Relaxed structures: amorphous Hf63Si30Mg7 oxide

A learned potential made each cell by melting and quenching, and DFT then relaxed it at 0 K.

A cell of the glass, with its volume free (Hf21Mg2O64Si10), relaxed in r2SCAN+rVV10:
97
Lattice="10.6535 0 0 0 10.6535 0 0 0 10.6535" pbc="T T T"
Hf 2.263 0.368 0.182
Hf 5.421 10.378 0.321
Si 10.146 1.613 0.38
Hf 8.852 9.708 0.411
O 2.151 4.384 0.467
O 10.196 3.16 0.75
Si 0.664 7.937 0.698
O 6.865 6.001 0.946
O 5.531 8.28 0.851
Hf 0.26 4.975 1.183
O 6.781 3.119 1.414
O 3.473 9.947 1.38
Hf 3.582 8.019 1.525
O 10.295 0.521 1.613
O 2.063 1.833 1.551
O 10.016 8.34 1.605
Si 2.611 3.348 1.677
O 1.713 7.413 1.844
O 5.313 0.918 1.885
O 7.59 9.973 1.905
O 4.191 3.363 2.044
Si 5.546 2.449 2.226
O 4.554 6.398 2.557
O 1.622 4.108 2.761
Hf 6.682 6.369 2.872
O 10.289 5.625 2.994
O 7.901 7.845 3.326
Si 7.714 9.47 3.438
O 7.475 4.83 3.583
Mg 10.047 7.62 3.611
O 9.734 2.766 3.681
O 3.696 8.468 3.656
O 1.63 10.512 3.74
Hf 10.62 0.843 3.83
O 6.026 2.432 3.795
Si 4.192 6.965 4.065
O 9.212 9.801 4.111
Hf 0.365 4.252 4.367
O 6.488 9.999 4.367
Hf 7.91 3.187 4.598
O 1.335 2.323 4.732
O 5.688 6.959 4.68
O 3.116 6.171 4.848
O 1.106 8.181 4.983
O 8.03 1.212 5.064
Hf 2.631 9.499 5.083
O 3.703 0.859 5.345
Hf 5.903 1.054 5.376
O 9.541 6.864 5.481
O 3.368 3.536 5.637
Si 2.655 2.108 5.653
O 9.269 4.263 5.777
O 10.553 0.539 5.859
O 0.974 5.33 5.982
O 6.563 2.975 6.154
Hf 8.563 10.238 6.277
Si 8.874 5.724 6.41
O 4.223 8.569 6.36
O 7.624 8.511 6.501
Hf 2.909 5.233 6.584
O 7.271 5.667 6.575
Hf 0.484 7.484 6.701
Hf 6.034 7.467 6.67
O 6.655 0.337 7.091
O 4.793 5.737 7.236
O 2.032 9.625 7.181
O 2.131 1.816 7.252
O 10.172 9.104 7.336
Hf 0.453 0.257 7.728
Hf 6.028 4.151 7.696
O 4.6 2.759 7.84
O 2.157 6.911 7.846
O 9.125 0.639 7.949
O 9.642 6.16 7.88
Hf 3.452 8.552 8.306
Si 3.099 2.671 8.416
O 2.487 4.187 8.361
O 5.427 8.069 8.536
O 7.518 3.228 8.833
Hf 7.307 1.11 8.895
O 7.373 6.276 9.051
Si 8.946 6.543 9.384
Mg 2.304 5.692 9.638
O 3.754 10.049 9.58
O 0.467 1.034 9.796
O 2.951 1.899 9.772
O 5.516 4.738 9.759
O 5.696 1.354 9.93
O 9.183 8.053 9.856
O 7.187 9.901 9.926
Hf 5.656 6.796 10.092
O 3.577 7.115 10.195
O 8.676 1.155 10.519
O 9.179 5.312 10.488
O 0.65 6.534 10.463
O 1.188 9.2 10.47
Hf 7.321 4.252 10.594

A cell of the glass, with its volume free (Hf21Mg3O65Si10), relaxed in r2SCAN+rVV10:
99
Lattice="10.7652 0 0 0 10.7652 0 0 0 10.7652" pbc="T T T"
O 8.775 4.218 0.367
O 3.488 6.941 0.45
Hf 10.561 7.355 0.404
O 5.498 3.15 0.488
Hf 7.228 8.559 0.48
O 8.444 10.113 0.527
O 5.306 0.559 0.726
O 0.675 5.518 0.708
Mg 7.216 5.585 0.715
O 8.662 7.121 0.832
O 0.987 9.03 1.063
O 5.887 7.046 1.161
Si 0.686 1.626 1.522
Si 5.638 1.911 1.503
O 1.639 2.888 1.492
Si 4.396 6.692 1.76
O 7.201 1.659 2.12
O 9.89 1.658 2.094
Hf 8.567 3.327 2.122
O 4.408 5.159 2.327
Si 0.492 5.356 2.342
O 1.404 0.445 2.375
O 7.053 4.604 2.418
Hf 8.609 10.733 2.355
O 7.207 9.112 2.521
O 0.024 6.93 2.6
Si 0.921 9.693 2.578
Mg 3.108 3.467 2.802
O 4.903 2.22 2.927
O 10.028 4.427 2.944
O 3.637 7.589 2.922
O 10.085 9.476 3.001
O 1.767 4.934 3.219
O 5.939 7.121 3.84
O 1.611 9.023 3.841
Hf 5.805 5.102 3.911
Si 6.583 8.592 3.932
O 8.235 2.921 4.186
O 7.869 0.164 4.261
Hf 6.504 1.761 4.471
Si 3.352 7.251 4.49
Hf 0.069 7.843 4.54
O 5.564 9.713 4.465
O 2.954 3.303 4.93
O 1.808 6.925 4.912
O 7.604 5.512 4.977
O 3.95 5.768 4.973
O 7.877 8.203 4.975
O 10.521 0.41 5.099
O 10.484 5.889 5.143
O 5.739 3.54 5.163
Hf 9.324 4.265 5.193
Hf 1.694 4.858 5.335
O 0.315 3.311 5.637
O 5.005 1.203 5.687
O 2.466 0.357 5.83
O 3.779 8.167 5.756
Si 7.533 6.829 5.919
Hf 4.131 10.152 5.86
Hf 8.892 10.509 5.949
O 10.171 8.727 6.319
Hf 0.883 1.374 6.408
O 7.455 1.404 6.425
Hf 4.131 2.83 6.476
O 6.124 7.072 6.689
Mg 4.201 6.281 6.959
O 8.636 6.486 7.046
O 8.75 3.697 7.07
O 2.04 5.506 7.251
O 9.677 1.13 7.378
O 7.869 9.377 7.447
Si 8.396 2.131 7.53
O 2.318 2.617 7.49
O 4.71 4.454 7.518
O 4.876 10.049 7.717
Hf 9.333 8.034 8.132
Hf 6.146 8.489 8.212
O 1.163 0.508 8.319
O 4.857 2.027 8.644
O 4.359 7.274 8.689
O 7.992 2.483 9.039
O 0.133 3.662 9.133
Hf 1.304 5.333 9.076
Hf 8.717 4.424 9.166
O 10.084 6.232 9.239
O 7.66 7.757 9.343
Hf 1.731 2.36 9.412
Hf 5.019 3.869 9.422
O 1.729 7.262 9.529
O 6.78 4.976 9.554
O 10.451 8.876 9.601
Hf 4.578 0.217 9.669
O 2.889 4.113 9.718
Si 3.272 7.705 9.814
O 3.131 9.333 9.84
O 5.781 9.315 10.026
Hf 1.221 10.176 9.958
O 2.846 0.946 10.302
O 0.4 1.117 10.742

A cell of the glass, with its volume free (Hf22Mg2O66Si10), relaxed in r2SCAN+rVV10:
100
Lattice="10.9492 0 0 0 10.9492 0 0 0 10.9492" pbc="T T T"
O 5.034 0.233 0.073
Hf 2.891 0.585 0.107
O 10.36 3.491 0.053
O 4.145 3.694 0.309
O 1.773 2.281 0.443
O 4.018 6.319 0.425
O 7.307 9.932 0.364
O 7.209 4.1 0.803
Hf 5.644 2.126 0.858
Hf 10.912 9.505 1.22
Hf 10.908 2.007 1.347
O 7.483 1.495 1.534
O 9.902 0.284 1.639
O 1.664 5.019 1.559
O 10.224 6.154 1.62
O 6.667 6.961 1.625
O 3.889 1.592 1.658
O 1.742 10.515 1.659
O 3.949 8.617 1.816
O 9.117 8.776 1.847
Hf 2.816 3.293 1.967
Hf 7.97 10.529 2.122
Hf 4.827 6.792 2.336
Hf 8.416 6.929 2.447
Hf 7.965 3.27 2.539
O 9.846 3.011 2.636
O 5.861 2.871 2.812
O 4.324 4.844 2.759
O 0.741 8.403 2.786
O 1.346 2.263 2.877
Hf 0.994 6.378 2.886
Hf 2.596 9.31 3.109
O 6.225 10.436 3.087
O 2.887 6.992 3.472
O 7.934 5.124 3.554
Si 4.964 3.765 3.831
O 3.582 10.945 3.905
O 3.54 3 4.067
O 8.175 7.856 4.132
O 8.885 0.217 4.159
O 5.474 6.897 4.268
Si 5.153 10.604 4.312
O 0.201 5.496 4.38
O 0.754 0.155 4.739
O 7.81 2.864 4.661
Hf 2.059 1.785 4.753
O 5.846 4.271 5.053
Si 7.564 4.547 5.109
O 2.524 8.831 5.135
O 5.216 9.185 5.115
Si 10.147 0.027 5.158
O 5.689 0.869 5.218
O 0.685 3.079 5.399
Hf 3.832 7.37 5.414
Si 10.838 4.444 5.579
Hf 6.921 7.858 5.611
Hf 7.551 1.118 5.674
O 10.22 9.433 5.792
O 9.206 4.419 5.865
O 7.387 5.82 6.173
Mg 1.213 9.49 6.272
O 7.715 9.843 6.388
O 9.682 0.909 6.483
O 2.845 6.027 6.468
O 2.813 1.63 6.568
O 5.305 7.468 6.927
O 0.179 5.243 6.978
Si 9.099 9.209 7.017
O 8.695 7.662 7.1
O 7.14 1.933 7.375
Hf 9.093 5.669 7.696
O 1.056 8.055 7.654
O 1.33 10.806 7.772
Si 2.126 1.354 7.982
Hf 1.714 6.22 8.047
O 0.787 2.233 8.333
O 9.823 9.777 8.349
Hf 10.306 0.892 8.572
O 8.428 4.093 8.644
Hf 5.329 7.073 8.798
Si 7.15 1.414 8.883
O 6.533 10.859 8.949
O 3.294 7.211 9.012
O 7.222 6.349 9.118
O 3.131 1.319 9.217
O 10.542 6.026 9.215
O 4.94 5.06 9.281
Hf 0.983 9.271 9.264
O 8.657 1.392 9.458
O 6.269 2.455 9.808
Hf 6.953 4.468 9.83
O 2.162 5.016 9.834
O 5.372 8.698 9.986
O 2.699 9.738 10.107
Si 6.078 10.12 10.323
O 0.218 10.917 10.293
Si 3.72 5.023 10.413
O 0.584 8.123 10.842
Mg 3.562 8.198 10.817
Hf 0.204 5.208 10.919

A cell of the glass, with its volume free (Hf21Mg3O65Si10), relaxed in r2SCAN+rVV10:
99
Lattice="10.8014 0 0 0 10.8014 0 0 0 10.8014" pbc="T T T"
O 1.481 2.837 0.002
Mg 2.451 7.495 0.313
O 7.75 0.513 0.433
Hf 3.409 2.055 0.425
Si 4.991 9.474 0.405
O 8.205 3.68 0.487
Si 9.586 4.527 0.497
O 9.667 6.121 0.794
O 4.328 8.028 0.813
O 3.826 10.629 0.764
Si 2.24 10.15 1.071
O 5.183 5.457 1.235
O 5.434 2.506 1.323
O 1.92 5.757 1.272
O 7.363 6.913 1.295
O 1.687 0.807 1.392
O 6.122 9.57 1.546
O 10.556 3.874 1.626
O 9.308 8.641 1.837
Hf 0.011 1.884 1.881
Si 8.86 7.061 1.876
O 3.183 3.108 2.12
Hf 5.753 7.393 2.334
O 2.179 9.169 2.333
Hf 7.976 10.048 2.313
O 9.171 1.038 2.531
Hf 5.01 4.037 2.715
Hf 1.767 4.445 2.862
O 9.049 6.405 3.394
O 0.802 2.672 3.508
O 7.137 8.467 3.464
O 5.96 5.756 3.685
O 3.487 4.859 3.822
O 4.364 7.771 3.815
O 6.495 3.269 3.863
Si 1.731 9.291 3.899
O 8.975 3.664 4.155
O 0.663 10.444 4.191
O 7.638 10.75 4.217
O 0.611 5.164 4.274
O 1.334 7.787 4.27
Hf 7.95 1.917 4.474
Hf 7.652 5.143 4.647
O 2.995 9.765 4.828
Hf 10.505 6.902 4.963
Mg 4.28 6.051 5.089
Si 4.235 8.772 5.056
O 9.65 8.73 5.156
Hf 10.681 3.483 5.309
O 9.844 1.572 5.362
Hf 7.557 9.037 5.444
O 7.477 7.004 5.588
O 5.511 9.559 5.599
O 1.803 3.239 5.905
O 9.526 5.336 6.03
Hf 10.564 10.638 5.985
O 7.386 2.147 6.315
O 4.004 7.69 6.314
O 6.86 4.773 6.53
O 0.815 6.566 6.735
O 3.43 5.251 6.808
O 8.789 10.133 6.947
Si 2.77 3.779 7.039
O 6.908 8.603 7.44
O 3.921 2.742 7.512
O 4.429 0.166 7.553
O 0.624 0.883 7.594
O 9.998 3.358 7.55
Hf 7.284 6.587 7.579
O 0.246 9.242 7.659
Hf 7.798 3.365 7.777
Hf 2.497 6.887 7.812
Hf 5.005 9.103 7.844
Hf 10.301 5.579 8.079
O 9.183 7.489 8.055
Si 9.477 9.098 8.065
O 1.701 3.987 8.312
Si 4.032 1.414 8.442
O 3.027 8.699 8.385
O 8.387 5.223 8.611
O 5.635 6.686 8.684
Mg 1.676 10.1 8.743
Hf 0.513 2.313 8.935
O 8.056 1.662 9.055
O 2.578 1.187 9.244
O 6.329 3.798 9.287
O 0.961 6.464 9.256
O 9.095 9.825 9.48
O 3.288 6.211 9.655
O 5.491 9.555 9.716
O 4.998 1.576 9.759
O 10.478 4.326 9.9
Si 8.811 0.527 9.988
Hf 5.096 5.294 10.041
O 3.692 3.852 10.264
Hf 1.825 4.818 10.308
O 10.227 1.254 10.407
O 1.69 9.321 10.631
Hf 6.756 2.358 10.687

A cell of the glass, with its volume free (Hf22Mg2O68Si11), relaxed in r2SCAN+rVV10:
103
Lattice="10.9268 0 0 0 10.9268 0 0 0 10.9268" pbc="T T T"
O 4.633 0.993 0.043
Hf 1.381 7.562 0.014
O 10.063 3.256 0.177
Hf 9.45 9.739 0.312
Hf 6.591 0.35 0.514
O 3.207 6.382 0.577
Si 4.589 7.258 0.615
O 3.951 3.337 0.853
O 2.143 9.118 0.925
Hf 8.289 2.955 1.012
O 7.534 9.418 0.951
O 2.5 0.646 1.11
O 7.978 6.644 1.202
O 8.607 0.792 1.282
O 0.839 6.172 1.385
Hf 2.608 4.674 1.714
O 6.39 2.092 1.933
O 10.548 10.104 1.949
Hf 4.139 1.471 2.094
O 7.245 4.46 2.087
O 5.014 7.635 2.165
O 5.449 10.631 2.154
Hf 1.683 10.308 2.575
O 9.496 5.351 2.669
Si 7.928 5.862 2.745
Si 0.081 5.825 2.758
Hf 6.611 9.044 2.806
O 0.836 4.362 2.983
Hf 9.431 0.425 3.131
O 8.962 2.555 3.062
O 3.035 3.071 3.122
O 3.07 5.816 3.279
O 0.466 1.269 3.408
O 3.166 0.291 3.541
O 2.407 8.561 3.473
O 7.396 7.22 3.566
Hf 6.739 3.165 3.652
O 7.988 10.191 3.739
O 5.225 4.413 3.929
O 0.145 6.853 3.966
Hf 3.988 7.352 4.049
Hf 10.733 3.062 4.092
O 4.986 1.989 4.286
Si 4.033 3.405 4.356
O 7.745 4.975 4.378
O 5.4 8.936 4.47
O 0.463 9.97 4.512
Mg 4.576 10.885 4.879
Hf 1.106 8.154 5.059
O 9.766 1.374 5.331
O 7.548 2.653 5.45
Mg 6.687 7.353 5.532
O 1.216 2.594 5.568
Hf 0.923 0.623 5.717
O 10.26 4.246 5.715
O 3.441 3.86 5.788
O 4.898 6.389 5.83
O 2.964 7.988 5.82
Hf 8.353 4.665 6.186
O 2.802 0.118 6.259
Si 8.543 1.743 6.371
O 8.227 6.635 6.704
O 5.249 0.141 6.839
O 1.25 6.035 6.751
O 0.435 8.491 6.915
O 7.964 0.428 6.967
Hf 1.219 4.064 7.003
O 6.054 8.332 7.159
O 6.627 4.518 7.331
Hf 4.583 4.614 7.342
Hf 4.184 7.729 7.397
Si 3.791 0.026 7.548
O 0.308 0.647 7.563
O 8.673 2.882 7.583
Si 0.662 7.169 7.81
Hf 6.891 10 7.857
O 8.578 8.914 8.131
O 2.797 3.766 8.235
Si 8.677 7.327 8.157
O 3.752 9.516 8.325
O 10.152 6.678 8.39
O 4.228 6.122 8.46
O 0.104 3.93 8.631
O 3.411 0.984 8.792
Hf 7.13 3.307 8.948
O 5.141 3.266 8.96
O 1.749 7.311 8.992
Si 0.434 0.388 9.155
O 7.759 6.837 9.396
O 1.48 10.176 9.587
O 6.438 10.468 9.638
O 9.925 0.094 9.827
O 1.049 1.808 9.798
Hf 3.398 2.711 9.927
Si 0.391 3.3 10.101
O 7.395 1.978 10.363
O 7.668 4.531 10.425
Hf 3.291 10.297 10.463
O 4.401 8.622 10.698
O 1.719 3.938 10.807
Si 7.305 6.128 10.764
O 10.438 8.131 10.841
O 5.713 6.283 10.9

A cell of the glass, with its volume free (Hf21Mg2O64Si10), relaxed in r2SCAN+rVV10:
97
Lattice="10.5356 0 0 0 10.5356 0 0 0 10.5356" pbc="T T T"
O 0.425 0.335 0.071
O 5.729 5.385 0.134
Si 7.222 6.054 0.116
O 6.238 2.83 0.317
Mg 4.696 9.015 0.267
O 10.129 4.181 0.411
O 2.169 5.052 0.404
O 9.112 9.296 0.403
O 2.994 10.318 0.582
Si 0.603 5.429 0.794
Hf 0.523 8.755 0.827
Hf 10.372 2.155 0.855
O 6.399 9.896 0.967
Hf 4.096 6.119 1.128
O 1.902 1.983 1.222
O 8.539 1.287 1.501
O 7.769 6.421 1.598
Hf 7.693 8.414 1.626
O 5.144 7.666 1.85
O 2.115 7.923 1.811
Si 2.55 0.668 1.909
Si 6.148 3.37 1.858
O 4.89 4.332 2.289
O 7.615 3.779 2.369
O 0.397 5.642 2.371
O 9.75 8.036 2.464
O 6.008 1.935 2.699
O 1.22 10.493 2.778
O 3.688 0.822 2.994
O 10.354 2.19 2.97
O 3.342 6.173 3.162
Hf 8.066 2.029 3.305
Si 2.442 7.546 3.348
Si 10.301 6.776 3.351
O 7.071 8.953 3.581
Mg 5.261 8.178 3.74
Si 0.183 0.816 3.753
O 9.262 0.129 3.95
O 1.072 7.356 4.168
O 3.323 8.616 4.183
Hf 4.602 4.955 4.296
Hf 4.773 1.646 4.436
O 9.34 6.124 4.441
O 3.341 3.121 4.599
O 5.863 6.482 4.803
O 6.939 1.118 4.945
O 8.714 3.113 4.857
O 5.871 3.514 4.859
O 1.01 4.335 5.023
O 0.747 1.035 5.309
Hf 7.876 9.727 5.252
O 4.127 0.223 5.655
Si 2.418 3.963 5.693
Hf 9.755 4.653 5.702
O 3.399 5.275 5.836
Si 6.919 6.436 6.064
O 7.887 7.748 6.094
Hf 2.56 9.355 6.086
O 7.648 4.995 6.236
Hf 7.171 2.885 6.255
O 6.451 9.686 6.65
O 9.107 0.2 6.682
Si 10.339 1.273 6.68
O 0.952 8.403 6.719
O 3.766 8.092 6.753
O 9.723 2.763 7.019
O 5.372 2.157 7.052
O 2.17 3.254 7.099
O 6.094 6.662 7.48
Hf 4.973 0.108 7.635
O 10.157 5.265 7.684
O 0.606 0.714 7.966
O 2.985 10.479 7.951
O 7.337 3.229 8.246
Hf 0.417 7.255 8.232
Hf 7.133 8.385 8.211
O 2.152 6.17 8.271
Hf 4.126 6.859 8.251
O 9.165 8.267 8.324
O 4.284 4.768 8.533
O 5.193 8.911 8.801
Hf 9.261 3.753 8.938
Hf 2.308 4.179 8.883
Hf 5.377 3.111 8.982
Hf 9.669 10.149 9.018
O 7.642 10.252 8.952
O 5.463 1.055 9.353
O 0.862 2.807 9.437
O 0.899 8.889 9.381
Hf 2.106 1.001 9.475
O 3.43 2.552 9.466
O 9.017 1.815 9.709
O 8.157 5.229 9.662
O 3.748 7.312 10.135
O 7.063 7.608 10.121
Hf 7.153 0.882 10.534
O 0.208 6.783 10.5
